Relaxed crystal structures

NaInSi2O6 (C2/c), relaxed in r2SCAN:
{"group": "C2/c", "cell": {"a": 9.934, "b": 9.136, "c": 5.382, "beta": 107.46}, "sites": [["Na", "4e", 0, 0.198, 0.25], ["In", "4e", 0, 0.605, 0.25], ["Si", "8f", 0.208, 0.0864, 0.7497], ["O", "8f", 0.1198, 0.4196, 0.1538], ["O", "8f", 0.1425, 0.2455, 0.6792], ["O", "8f", 0.1509, 0.011, 0.9783]]}

Sr2In2O5 (Ima2), relaxed in r2SCANh:
{"group": "Ima2", "cell": {"a": 15.821, "b": 6.051, "c": 5.82}, "sites": [["Sr", "8c", 0.1069, 0.0254, 0], ["In", "4a", 0, 0, 0.4864], ["In", "4b", 0.25, 0.5638, 0.0287], ["O", "4b", 0.25, 0.6182, 0.386], ["O", "8c", 0.016, 0.7444, 0.2401], ["O", "8c", 0.1385, 0.0773, 0.445]]}
